Relaxed surfaces of AlRu2O6 (P321)

Miller indices refer to the conventional cell with roughly a = 8.5 Å, c = 4.3 Å. A slab's termination, or an adsorbate's site, needn't be the most stable one. Unless it was free, the lattice is the bulk crystal's, which may come from another functional.

A (10-10) slab (6 Al, 36 O and 12 Ru atoms), relaxed in RPBE:
54
Lattice="4.3768 0 0 0 8.5508 0 0 0 28.4543" pbc="T T F"
O 1.738 2.741 7.107
O 1.052 5.525 7.193
O 1.188 8.423 7.361
Ru 0.235 6.981 8.002
Al 2.121 4.287 8.132
Ru 2.122 1.324 8.21
O 3.189 5.723 8.743
O 3.389 0.016 8.854
O 3.261 2.952 8.936
O 1.127 4.369 9.69
O 1.013 1.44 9.752
O 0.995 7.172 9.768
Al 4.323 0.034 10.521
Ru 4.37 2.982 10.549
Ru 2.205 5.822 10.535
O 3.361 1.435 11.307
O 3.372 7.182 11.336
O 3.243 4.365 11.395
O 0.992 0.003 12.124
O 1.19 2.926 12.144
O 1.205 5.726 12.261
Ru 2.178 1.389 12.906
Al 2.217 4.286 13.012
Ru 0.007 7.093 13.064
O 3.243 2.851 13.734
O 3.187 8.488 13.821
O 3.253 5.638 13.868
O 1.129 1.362 14.586
O 1.195 4.213 14.633
O 1.138 7.126 14.72
Al 2.164 0.01 15.442
Ru 4.374 2.818 15.391
Ru 2.204 5.664 15.548
O 3.177 1.45 16.193
O 3.389 4.278 16.33
O 3.192 7.201 16.31
O 1.139 0.09 17.059
O 1.01 2.906 17.118
O 1.021 5.71 17.147
Ru 2.177 1.546 17.919
Al 0.059 4.309 17.933
Ru 0.012 7.258 17.905
O 3.387 2.897 18.686
O 3.369 5.715 18.702
O 3.254 0.093 18.764
O 1.121 7.227 19.519
O 0.992 4.291 19.6
O 1.193 1.447 19.711
Ru 2.26 5.599 20.244
Al 2.26 0.011 20.322
Ru 4.147 2.705 20.452
O 3.193 4.148 21.093
O 3.329 1.249 21.262
O 2.644 7.016 21.347

A (10-10) slab with H added as an adsorbate (12 Al, 1 H, 72 O and 24 Ru atoms, net moment 0.8 μB), relaxed in RPBE with the first 78 atoms held:
109
Lattice="-8.7536 0 0 -4.3768 -8.5508 0 0 0 28.4543" pbc="T T F"
O -11.393 -5.81 5.857
O -7.016 -5.81 5.857
O -7.701 -3.026 5.943
O -3.324 -3.026 5.943
O -7.565 -0.128 6.111
O -3.188 -0.128 6.111
Ru -8.519 -1.57 6.752
Ru -4.142 -1.57 6.752
Al -6.632 -4.264 6.882
Al -2.255 -4.264 6.882
Ru -11.008 -7.227 6.96
Ru -6.632 -7.227 6.96
O -9.942 -2.828 7.493
O -5.565 -2.828 7.493
O -9.741 -8.535 7.604
O -5.364 -8.535 7.604
O -9.869 -5.598 7.686
O -5.493 -5.598 7.686
O -7.626 -4.182 8.44
O -3.249 -4.182 8.44
O -12.117 -7.111 8.502
O -7.74 -7.111 8.502
O -7.759 -1.378 8.518
O -3.382 -1.378 8.518
Al -8.808 -8.517 9.271
Al -4.431 -8.517 9.271
Ru -8.761 -5.568 9.299
Ru -4.384 -5.568 9.299
Ru -6.549 -2.729 9.285
Ru -2.172 -2.729 9.285
O -9.77 -7.116 10.057
O -5.393 -7.116 10.057
O -9.888 -4.186 10.145
O -5.511 -4.186 10.145
O -5.382 -1.369 10.086
O -1.005 -1.369 10.086
O -12.138 -8.548 10.874
O -7.761 -8.548 10.874
O -7.564 -5.625 10.894
O -3.187 -5.625 10.894
O -7.549 -2.825 11.011
O -3.172 -2.825 11.011
Ru -10.952 -7.162 11.656
Ru -6.576 -7.162 11.656
Al -10.913 -4.265 11.762
Al -6.536 -4.265 11.762
Ru -8.746 -1.457 11.814
Ru -4.37 -1.457 11.814
O -9.887 -5.7 12.484
O -5.51 -5.7 12.484
O -9.877 -2.913 12.618
O -5.501 -2.913 12.618
O -5.567 -0.062 12.571
O -1.19 -0.062 12.571
O -12.002 -7.188 13.336
O -7.625 -7.188 13.336
O -7.559 -4.338 13.383
O -3.182 -4.338 13.383
O -7.615 -1.424 13.47
O -3.238 -1.424 13.47
Ru -8.756 -5.733 14.141
Ru -4.379 -5.733 14.141
Al -10.966 -8.54 14.192
Al -6.589 -8.54 14.192
Ru -6.55 -2.887 14.298
Ru -2.173 -2.887 14.298
O -9.953 -7.101 14.943
O -5.577 -7.101 14.943
O -9.741 -4.273 15.08
O -5.364 -4.273 15.08
O -5.562 -1.35 15.06
O -1.185 -1.35 15.06
O -11.992 -8.461 15.809
O -7.615 -8.461 15.809
O -7.744 -5.645 15.868
O -3.367 -5.645 15.868
O -7.733 -2.841 15.898
O -3.356 -2.841 15.898
Ru -8.744 -1.296 16.65
Ru -10.946 -7.002 16.672
Ru -6.575 -7.005 16.669
Al -8.71 -4.238 16.653
Al -4.325 -4.24 16.685
Ru -4.364 -1.297 16.669
O -5.365 -5.652 17.442
O -9.743 -5.646 17.44
O -9.877 -8.455 17.536
O -5.495 -8.455 17.508
O -9.762 -2.833 17.452
O -5.388 -2.838 17.456
O -7.759 -4.271 18.283
O -7.648 -1.335 18.291
O -3.249 -1.324 18.271
O -3.379 -4.26 18.358
O -11.935 -7.092 18.459
O -7.545 -7.108 18.517
Ru -2.108 -2.967 18.997
Ru -6.497 -2.938 19.029
Ru -8.838 -5.712 19.144
Al -6.535 0 19.061
Al -2.08 0 19.073
Ru -4.599 -5.846 19.207
O -5.579 -4.41 19.836
O -9.906 -4.386 19.895
O -5.4 -7.315 20.029
O -9.93 -7.324 20.105
O -6.082 -1.499 20.11
O -1.708 -1.538 20.096
H -9.434 -7.707 20.846

A (10-10) slab with OH added as an adsorbate (12 Al, 1 H, 73 O and 24 Ru atoms, net moment 0.1 μB), relaxed in RPBE with the first 78 atoms held:
110
Lattice="-8.7536 0 0 -4.3768 -8.5508 0 0 0 28.4543" pbc="T T F"
O -11.393 -5.81 5.857
O -7.016 -5.81 5.857
O -7.701 -3.026 5.943
O -3.324 -3.026 5.943
O -7.565 -0.128 6.111
O -3.188 -0.128 6.111
Ru -8.519 -1.57 6.752
Ru -4.142 -1.57 6.752
Al -6.632 -4.264 6.882
Al -2.255 -4.264 6.882
Ru -11.008 -7.227 6.96
Ru -6.632 -7.227 6.96
O -9.942 -2.828 7.493
O -5.565 -2.828 7.493
O -9.741 -8.535 7.604
O -5.364 -8.535 7.604
O -9.869 -5.598 7.686
O -5.493 -5.598 7.686
O -7.626 -4.182 8.44
O -3.249 -4.182 8.44
O -12.117 -7.111 8.502
O -7.74 -7.111 8.502
O -7.759 -1.378 8.518
O -3.382 -1.378 8.518
Al -8.808 -8.517 9.271
Al -4.431 -8.517 9.271
Ru -8.761 -5.568 9.299
Ru -4.384 -5.568 9.299
Ru -6.549 -2.729 9.285
Ru -2.172 -2.729 9.285
O -9.77 -7.116 10.057
O -5.393 -7.116 10.057
O -9.888 -4.186 10.145
O -5.511 -4.186 10.145
O -5.382 -1.369 10.086
O -1.005 -1.369 10.086
O -12.138 -8.548 10.874
O -7.761 -8.548 10.874
O -7.564 -5.625 10.894
O -3.187 -5.625 10.894
O -7.549 -2.825 11.011
O -3.172 -2.825 11.011
Ru -10.952 -7.162 11.656
Ru -6.576 -7.162 11.656
Al -10.913 -4.265 11.762
Al -6.536 -4.265 11.762
Ru -8.746 -1.457 11.814
Ru -4.37 -1.457 11.814
O -9.887 -5.7 12.484
O -5.51 -5.7 12.484
O -9.877 -2.913 12.618
O -5.501 -2.913 12.618
O -5.567 -0.062 12.571
O -1.19 -0.062 12.571
O -12.002 -7.188 13.336
O -7.625 -7.188 13.336
O -7.559 -4.338 13.383
O -3.182 -4.338 13.383
O -7.615 -1.424 13.47
O -3.238 -1.424 13.47
Ru -8.756 -5.733 14.141
Ru -4.379 -5.733 14.141
Al -10.966 -8.54 14.192
Al -6.589 -8.54 14.192
Ru -6.55 -2.887 14.298
Ru -2.173 -2.887 14.298
O -9.953 -7.101 14.943
O -5.577 -7.101 14.943
O -9.741 -4.273 15.08
O -5.364 -4.273 15.08
O -5.562 -1.35 15.06
O -1.185 -1.35 15.06
O -11.992 -8.461 15.809
O -7.615 -8.461 15.809
O -7.744 -5.645 15.868
O -3.367 -5.645 15.868
O -7.733 -2.841 15.898
O -3.356 -2.841 15.898
Ru -10.936 -6.992 16.671
Ru -6.583 -7.004 16.669
Al -8.718 -4.264 16.704
Al -4.32 -4.24 16.674
Ru -8.74 -1.297 16.653
Ru -4.363 -1.294 16.658
O -5.377 -5.641 17.431
O -9.769 -2.831 17.441
O -5.387 -2.832 17.45
O -9.875 -8.46 17.504
O -5.493 -8.453 17.508
O -9.757 -5.652 17.481
O -3.363 -4.257 18.312
O -7.635 -1.321 18.27
O -3.245 -1.325 18.269
O -11.954 -7.101 18.419
O -7.76 -4.238 18.362
O -7.562 -7.111 18.462
Ru -6.475 -2.936 19.009
Ru -2.108 -2.945 19.004
Al -10.88 -8.53 19.052
Al -6.468 -8.525 19.07
Ru -4.567 -5.811 19.175
Ru -8.879 -5.804 19.331
O -5.505 -4.365 19.823
O -9.881 -7.244 19.943
O -9.966 -4.346 19.868
O -5.44 -7.254 20.01
O -6.092 -1.5 20.088
O -1.686 -1.508 20.076
H -7.031 -6.209 20.898
O -7.821 -5.626 20.925

A (10-10) slab with OH added as an adsorbate (12 Al, 1 H, 73 O and 24 Ru atoms, net moment 0.2 μB), relaxed in RPBE with the first 78 atoms held:
110
Lattice="-8.7536 0 0 -4.3768 -8.5508 0 0 0 28.4543" pbc="T T F"
O -11.393 -5.81 5.857
O -7.016 -5.81 5.857
O -7.701 -3.026 5.943
O -3.324 -3.026 5.943
O -7.565 -0.128 6.111
O -3.188 -0.128 6.111
Ru -8.519 -1.57 6.752
Ru -4.142 -1.57 6.752
Al -6.632 -4.264 6.882
Al -2.255 -4.264 6.882
Ru -11.008 -7.227 6.96
Ru -6.632 -7.227 6.96
O -9.942 -2.828 7.493
O -5.565 -2.828 7.493
O -9.741 -8.535 7.604
O -5.364 -8.535 7.604
O -9.869 -5.598 7.686
O -5.493 -5.598 7.686
O -7.626 -4.182 8.44
O -3.249 -4.182 8.44
O -12.117 -7.111 8.502
O -7.74 -7.111 8.502
O -7.759 -1.378 8.518
O -3.382 -1.378 8.518
Al -8.808 -8.517 9.271
Al -4.431 -8.517 9.271
Ru -8.761 -5.568 9.299
Ru -4.384 -5.568 9.299
Ru -6.549 -2.729 9.285
Ru -2.172 -2.729 9.285
O -9.77 -7.116 10.057
O -5.393 -7.116 10.057
O -9.888 -4.186 10.145
O -5.511 -4.186 10.145
O -5.382 -1.369 10.086
O -1.005 -1.369 10.086
O -12.138 -8.548 10.874
O -7.761 -8.548 10.874
O -7.564 -5.625 10.894
O -3.187 -5.625 10.894
O -7.549 -2.825 11.011
O -3.172 -2.825 11.011
Ru -10.952 -7.162 11.656
Ru -6.576 -7.162 11.656
Al -10.913 -4.265 11.762
Al -6.536 -4.265 11.762
Ru -8.746 -1.457 11.814
Ru -4.37 -1.457 11.814
O -9.887 -5.7 12.484
O -5.51 -5.7 12.484
O -9.877 -2.913 12.618
O -5.501 -2.913 12.618
O -5.567 -0.062 12.571
O -1.19 -0.062 12.571
O -12.002 -7.188 13.336
O -7.625 -7.188 13.336
O -7.559 -4.338 13.383
O -3.182 -4.338 13.383
O -7.615 -1.424 13.47
O -3.238 -1.424 13.47
Ru -8.756 -5.733 14.141
Ru -4.379 -5.733 14.141
Al -10.966 -8.54 14.192
Al -6.589 -8.54 14.192
Ru -6.55 -2.887 14.298
Ru -2.173 -2.887 14.298
O -9.953 -7.101 14.943
O -5.577 -7.101 14.943
O -9.741 -4.273 15.08
O -5.364 -4.273 15.08
O -5.562 -1.35 15.06
O -1.185 -1.35 15.06
O -11.992 -8.461 15.809
O -7.615 -8.461 15.809
O -7.744 -5.645 15.868
O -3.367 -5.645 15.868
O -7.733 -2.841 15.898
O -3.356 -2.841 15.898
Ru -10.96 -7.006 16.667
Ru -6.561 -6.991 16.67
Al -4.336 -4.265 16.707
Al -8.701 -4.241 16.672
Ru -8.741 -1.293 16.656
Ru -4.362 -1.294 16.652
O -9.754 -5.643 17.433
O -9.765 -2.83 17.449
O -5.386 -2.832 17.445
O -9.872 -8.456 17.506
O -5.496 -8.455 17.507
O -5.374 -5.653 17.486
O -7.751 -4.252 18.314
O -7.625 -1.323 18.263
O -3.256 -1.319 18.274
O -7.566 -7.097 18.416
O -3.386 -4.247 18.392
O -11.936 -7.114 18.452
Ru -6.498 -2.947 18.985
Ru -2.096 -2.929 19.011
Al -10.85 -8.524 19.069
Al -6.501 -8.527 19.056
Ru -8.965 -5.823 19.189
Ru -4.501 -5.797 19.318
O -9.887 -4.37 19.825
O -5.608 -4.343 19.862
O -9.758 -7.288 19.99
O -5.509 -7.233 19.965
O -6.076 -1.514 20.072
O -1.704 -1.493 20.092
O -3.493 -5.725 20.969
H -3.886 -6.353 21.604

A (10-10) slab with OH added as an adsorbate (12 Al, 1 H, 73 O and 24 Ru atoms, net moment 0.7 μB), relaxed in RPBE with the first 78 atoms held:
110
Lattice="-8.7536 0 0 -4.3768 -8.5508 0 0 0 28.4543" pbc="T T F"
O -11.393 -5.81 5.857
O -7.016 -5.81 5.857
O -7.701 -3.026 5.943
O -3.324 -3.026 5.943
O -7.565 -0.128 6.111
O -3.188 -0.128 6.111
Ru -8.519 -1.57 6.752
Ru -4.142 -1.57 6.752
Al -6.632 -4.264 6.882
Al -2.255 -4.264 6.882
Ru -11.008 -7.227 6.96
Ru -6.632 -7.227 6.96
O -9.942 -2.828 7.493
O -5.565 -2.828 7.493
O -9.741 -8.535 7.604
O -5.364 -8.535 7.604
O -9.869 -5.598 7.686
O -5.493 -5.598 7.686
O -7.626 -4.182 8.44
O -3.249 -4.182 8.44
O -12.117 -7.111 8.502
O -7.74 -7.111 8.502
O -7.759 -1.378 8.518
O -3.382 -1.378 8.518
Al -8.808 -8.517 9.271
Al -4.431 -8.517 9.271
Ru -8.761 -5.568 9.299
Ru -4.384 -5.568 9.299
Ru -6.549 -2.729 9.285
Ru -2.172 -2.729 9.285
O -9.77 -7.116 10.057
O -5.393 -7.116 10.057
O -9.888 -4.186 10.145
O -5.511 -4.186 10.145
O -5.382 -1.369 10.086
O -1.005 -1.369 10.086
O -12.138 -8.548 10.874
O -7.761 -8.548 10.874
O -7.564 -5.625 10.894
O -3.187 -5.625 10.894
O -7.549 -2.825 11.011
O -3.172 -2.825 11.011
Ru -10.952 -7.162 11.656
Ru -6.576 -7.162 11.656
Al -10.913 -4.265 11.762
Al -6.536 -4.265 11.762
Ru -8.746 -1.457 11.814
Ru -4.37 -1.457 11.814
O -9.887 -5.7 12.484
O -5.51 -5.7 12.484
O -9.877 -2.913 12.618
O -5.501 -2.913 12.618
O -5.567 -0.062 12.571
O -1.19 -0.062 12.571
O -12.002 -7.188 13.336
O -7.625 -7.188 13.336
O -7.559 -4.338 13.383
O -3.182 -4.338 13.383
O -7.615 -1.424 13.47
O -3.238 -1.424 13.47
Ru -8.756 -5.733 14.141
Ru -4.379 -5.733 14.141
Al -10.966 -8.54 14.192
Al -6.589 -8.54 14.192
Ru -6.55 -2.887 14.298
Ru -2.173 -2.887 14.298
O -9.953 -7.101 14.943
O -5.577 -7.101 14.943
O -9.741 -4.273 15.08
O -5.364 -4.273 15.08
O -5.562 -1.35 15.06
O -1.185 -1.35 15.06
O -11.992 -8.461 15.809
O -7.615 -8.461 15.809
O -7.744 -5.645 15.868
O -3.367 -5.645 15.868
O -7.733 -2.841 15.898
O -3.356 -2.841 15.898
Ru -4.36 -1.294 16.649
Ru -10.964 -7.011 16.665
Ru -6.545 -6.981 16.668
Al -4.355 -4.269 16.696
Al -8.706 -4.242 16.669
Ru -8.743 -1.295 16.663
O -9.756 -5.648 17.435
O -9.766 -2.832 17.45
O -5.38 -2.83 17.446
O -9.872 -8.46 17.499
O -5.493 -8.446 17.534
O -5.372 -5.653 17.502
O -7.755 -4.249 18.311
O -7.625 -1.332 18.263
O -3.261 -1.323 18.284
O -11.943 -7.13 18.44
O -7.549 -7.083 18.42
O -3.366 -4.249 18.372
Ru -6.507 -2.954 18.982
Ru -2.085 -2.919 19.031
Al -10.837 -8.531 19.065
Al -6.531 -8.533 19.062
Ru -8.961 -5.824 19.186
Ru -4.368 -5.696 19.342
O -9.885 -4.373 19.836
O -5.602 -4.321 19.874
O -9.76 -7.287 19.987
O -5.594 -7.319 20.131
O -6.052 -1.508 20.058
O -1.709 -1.486 20.112
O -3.486 -5.805 20.837
H -5.181 -7.623 20.955

A (10-10) slab with O added as an adsorbate (12 Al, 73 O and 24 Ru atoms, net moment 0.9 μB), relaxed in RPBE with the first 78 atoms held:
109
Lattice="-8.7536 0 0 -4.3768 -8.5508 0 0 0 28.4543" pbc="T T F"
O -11.393 -5.81 5.857
O -7.016 -5.81 5.857
O -7.701 -3.026 5.943
O -3.324 -3.026 5.943
O -7.565 -0.128 6.111
O -3.188 -0.128 6.111
Ru -8.519 -1.57 6.752
Ru -4.142 -1.57 6.752
Al -6.632 -4.264 6.882
Al -2.255 -4.264 6.882
Ru -11.008 -7.227 6.96
Ru -6.632 -7.227 6.96
O -9.942 -2.828 7.493
O -5.565 -2.828 7.493
O -9.741 -8.535 7.604
O -5.364 -8.535 7.604
O -9.869 -5.598 7.686
O -5.493 -5.598 7.686
O -7.626 -4.182 8.44
O -3.249 -4.182 8.44
O -12.117 -7.111 8.502
O -7.74 -7.111 8.502
O -7.759 -1.378 8.518
O -3.382 -1.378 8.518
Al -8.808 -8.517 9.271
Al -4.431 -8.517 9.271
Ru -8.761 -5.568 9.299
Ru -4.384 -5.568 9.299
Ru -6.549 -2.729 9.285
Ru -2.172 -2.729 9.285
O -9.77 -7.116 10.057
O -5.393 -7.116 10.057
O -9.888 -4.186 10.145
O -5.511 -4.186 10.145
O -5.382 -1.369 10.086
O -1.005 -1.369 10.086
O -12.138 -8.548 10.874
O -7.761 -8.548 10.874
O -7.564 -5.625 10.894
O -3.187 -5.625 10.894
O -7.549 -2.825 11.011
O -3.172 -2.825 11.011
Ru -10.952 -7.162 11.656
Ru -6.576 -7.162 11.656
Al -10.913 -4.265 11.762
Al -6.536 -4.265 11.762
Ru -8.746 -1.457 11.814
Ru -4.37 -1.457 11.814
O -9.887 -5.7 12.484
O -5.51 -5.7 12.484
O -9.877 -2.913 12.618
O -5.501 -2.913 12.618
O -5.567 -0.062 12.571
O -1.19 -0.062 12.571
O -12.002 -7.188 13.336
O -7.625 -7.188 13.336
O -7.559 -4.338 13.383
O -3.182 -4.338 13.383
O -7.615 -1.424 13.47
O -3.238 -1.424 13.47
Ru -8.756 -5.733 14.141
Ru -4.379 -5.733 14.141
Al -10.966 -8.54 14.192
Al -6.589 -8.54 14.192
Ru -6.55 -2.887 14.298
Ru -2.173 -2.887 14.298
O -9.953 -7.101 14.943
O -5.577 -7.101 14.943
O -9.741 -4.273 15.08
O -5.364 -4.273 15.08
O -5.562 -1.35 15.06
O -1.185 -1.35 15.06
O -11.992 -8.461 15.809
O -7.615 -8.461 15.809
O -7.744 -5.645 15.868
O -3.367 -5.645 15.868
O -7.733 -2.841 15.898
O -3.356 -2.841 15.898
Ru -10.928 -6.983 16.673
Ru -6.591 -7.011 16.671
Al -8.724 -4.268 16.708
Al -4.329 -4.244 16.669
Ru -8.737 -1.292 16.651
Ru -4.363 -1.296 16.658
O -5.387 -5.645 17.434
O -9.77 -2.828 17.44
O -9.869 -8.454 17.505
O -5.497 -8.462 17.503
O -9.733 -5.644 17.514
O -5.388 -2.834 17.451
O -3.377 -4.261 18.313
O -7.637 -1.317 18.274
O -3.244 -1.341 18.258
O -11.948 -7.095 18.404
O -7.768 -4.223 18.366
O -7.57 -7.152 18.458
Al -10.884 -8.524 19.042
Ru -2.122 -2.97 18.985
Ru -6.475 -2.926 19.011
Al -6.467 -8.544 19.071
Ru -4.59 -5.823 19.185
Ru -8.825 -5.802 19.406
O -5.507 -4.362 19.83
O -9.925 -7.191 19.929
O -10.015 -4.346 19.908
O -5.385 -7.287 19.984
O -6.072 -1.479 20.077
O -1.686 -1.53 20.063
O -7.766 -5.601 20.734

A (10-10) slab with Cl added as an adsorbate (12 Al, 1 Cl, 72 O and 24 Ru atoms, net moment 0.2 μB), relaxed in RPBE with the first 78 atoms held:
109
Lattice="-8.7536 0 0 -4.3768 -8.5508 0 0 0 28.4543" pbc="T T F"
O -11.393 -5.81 5.857
O -7.016 -5.81 5.857
O -7.701 -3.026 5.943
O -3.324 -3.026 5.943
O -7.565 -0.128 6.111
O -3.188 -0.128 6.111
Ru -8.519 -1.57 6.752
Ru -4.142 -1.57 6.752
Al -6.632 -4.264 6.882
Al -2.255 -4.264 6.882
Ru -11.008 -7.227 6.96
Ru -6.632 -7.227 6.96
O -9.942 -2.828 7.493
O -5.565 -2.828 7.493
O -9.741 -8.535 7.604
O -5.364 -8.535 7.604
O -9.869 -5.598 7.686
O -5.493 -5.598 7.686
O -7.626 -4.182 8.44
O -3.249 -4.182 8.44
O -12.117 -7.111 8.502
O -7.74 -7.111 8.502
O -7.759 -1.378 8.518
O -3.382 -1.378 8.518
Al -8.808 -8.517 9.271
Al -4.431 -8.517 9.271
Ru -8.761 -5.568 9.299
Ru -4.384 -5.568 9.299
Ru -6.549 -2.729 9.285
Ru -2.172 -2.729 9.285
O -9.77 -7.116 10.057
O -5.393 -7.116 10.057
O -9.888 -4.186 10.145
O -5.511 -4.186 10.145
O -5.382 -1.369 10.086
O -1.005 -1.369 10.086
O -12.138 -8.548 10.874
O -7.761 -8.548 10.874
O -7.564 -5.625 10.894
O -3.187 -5.625 10.894
O -7.549 -2.825 11.011
O -3.172 -2.825 11.011
Ru -10.952 -7.162 11.656
Ru -6.576 -7.162 11.656
Al -10.913 -4.265 11.762
Al -6.536 -4.265 11.762
Ru -8.746 -1.457 11.814
Ru -4.37 -1.457 11.814
O -9.887 -5.7 12.484
O -5.51 -5.7 12.484
O -9.877 -2.913 12.618
O -5.501 -2.913 12.618
O -5.567 -0.062 12.571
O -1.19 -0.062 12.571
O -12.002 -7.188 13.336
O -7.625 -7.188 13.336
O -7.559 -4.338 13.383
O -3.182 -4.338 13.383
O -7.615 -1.424 13.47
O -3.238 -1.424 13.47
Ru -8.756 -5.733 14.141
Ru -4.379 -5.733 14.141
Al -10.966 -8.54 14.192
Al -6.589 -8.54 14.192
Ru -6.55 -2.887 14.298
Ru -2.173 -2.887 14.298
O -9.953 -7.101 14.943
O -5.577 -7.101 14.943
O -9.741 -4.273 15.08
O -5.364 -4.273 15.08
O -5.562 -1.35 15.06
O -1.185 -1.35 15.06
O -11.992 -8.461 15.809
O -7.615 -8.461 15.809
O -7.744 -5.645 15.868
O -3.367 -5.645 15.868
O -7.733 -2.841 15.898
O -3.356 -2.841 15.898
Ru -10.937 -6.993 16.668
Ru -6.584 -7.006 16.671
Al -8.711 -4.263 16.708
Al -4.322 -4.24 16.672
Ru -8.744 -1.297 16.652
Ru -4.363 -1.293 16.656
O -5.375 -5.642 17.432
O -9.769 -2.834 17.439
O -5.389 -2.834 17.449
O -9.877 -8.462 17.503
O -5.5 -8.457 17.509
O -9.743 -5.657 17.485
O -3.364 -4.251 18.308
O -7.643 -1.328 18.275
O -3.249 -1.319 18.262
O -11.946 -7.105 18.4
O -7.766 -4.248 18.388
O -7.556 -7.107 18.474
Al -10.896 -8.548 19.041
Ru -6.472 -2.94 19.011
Ru -2.116 -2.943 18.995
Al -6.477 -8.516 19.08
Ru -4.572 -5.824 19.178
Ru -8.903 -5.803 19.333
O -5.498 -4.375 19.821
O -9.916 -7.234 19.925
O -9.991 -4.345 19.862
O -5.359 -7.284 19.984
O -6.085 -1.504 20.085
O -1.713 -1.512 20.078
Cl -7.787 -5.682 21.354

A (10-10) slab with H added as an adsorbate (12 Al, 1 H, 72 O and 24 Ru atoms, net moment 0.9 μB), relaxed in RPBE with the first 54 atoms held:
109
Lattice="-8.7536 0 0 -4.3768 -8.5508 0 0 0 28.4543" pbc="T T F"
O -11.393 -5.81 5.857
O -7.016 -5.81 5.857
O -7.701 -3.026 5.943
O -3.324 -3.026 5.943
O -7.565 -0.128 6.111
O -3.188 -0.128 6.111
Ru -8.519 -1.57 6.752
Ru -4.142 -1.57 6.752
Al -6.632 -4.264 6.882
Al -2.255 -4.264 6.882
Ru -11.008 -7.227 6.96
Ru -6.632 -7.227 6.96
O -9.942 -2.828 7.493
O -5.565 -2.828 7.493
O -9.741 -8.535 7.604
O -5.364 -8.535 7.604
O -9.869 -5.599 7.685
O -5.493 -5.599 7.685
O -7.626 -4.182 8.44
O -3.249 -4.182 8.44
O -12.117 -7.111 8.502
O -7.74 -7.111 8.502
O -7.759 -1.378 8.518
O -3.382 -1.378 8.518
Al -8.808 -8.517 9.271
Al -4.431 -8.517 9.271
Ru -8.761 -5.568 9.299
Ru -4.384 -5.568 9.299
Ru -6.549 -2.729 9.285
Ru -2.172 -2.729 9.285
O -9.77 -7.116 10.057
O -5.393 -7.116 10.057
O -9.888 -4.186 10.145
O -5.511 -4.186 10.145
O -5.382 -1.369 10.086
O -1.005 -1.369 10.086
O -12.138 -8.548 10.874
O -7.761 -8.548 10.874
O -7.564 -5.625 10.895
O -3.187 -5.625 10.895
O -7.549 -2.825 11.011
O -3.172 -2.825 11.011
Ru -10.952 -7.162 11.656
Ru -6.576 -7.162 11.656
Al -10.913 -4.265 11.762
Al -6.536 -4.265 11.762
Ru -8.746 -1.457 11.814
Ru -4.37 -1.457 11.814
O -9.887 -5.7 12.484
O -5.51 -5.7 12.484
O -9.877 -2.913 12.618
O -5.501 -2.913 12.618
O -5.567 -0.062 12.571
O -1.19 -0.062 12.571
O -11.997 -7.188 13.34
O -7.626 -7.191 13.335
O -7.558 -4.338 13.381
O -3.187 -4.336 13.38
O -7.612 -1.423 13.469
O -3.241 -1.422 13.471
Ru -8.755 -5.737 14.133
Ru -4.378 -5.734 14.144
Al -10.961 -8.542 14.198
Al -6.592 -8.539 14.196
Ru -6.547 -2.886 14.297
Ru -2.182 -2.883 14.294
O -5.576 -7.1 14.941
O -9.945 -7.101 14.95
O -9.75 -4.276 15.066
O -5.365 -4.274 15.08
O -5.558 -1.35 15.068
O -1.186 -1.347 15.057
O -11.984 -8.459 15.814
O -7.616 -8.463 15.818
O -7.746 -5.657 15.861
O -3.365 -5.642 15.868
O -7.733 -2.837 15.886
O -3.357 -2.843 15.903
Al -8.71 -4.24 16.639
Ru -8.743 -1.296 16.647
Ru -10.943 -7 16.675
Ru -6.573 -7.007 16.67
Al -4.326 -4.241 16.686
Ru -4.364 -1.298 16.676
O -5.364 -5.653 17.441
O -9.742 -5.643 17.437
O -9.76 -2.833 17.446
O -9.875 -8.453 17.541
O -5.491 -8.455 17.508
O -5.389 -2.838 17.458
O -7.758 -4.272 18.273
O -7.647 -1.336 18.29
O -3.245 -1.324 18.275
O -3.378 -4.26 18.358
O -11.934 -7.091 18.459
O -7.541 -7.109 18.518
Ru -2.105 -2.966 18.993
Ru -6.501 -2.936 19.029
Al -10.91 -8.55 19.065
Ru -8.835 -5.71 19.138
Al -2.074 0.001 19.074
Ru -4.598 -5.843 19.207
O -5.583 -4.408 19.834
O -9.902 -4.386 19.892
O -5.398 -7.313 20.031
O -9.928 -7.319 20.106
O -6.08 -1.497 20.111
O -1.696 -1.538 20.093
H -9.429 -7.702 20.846
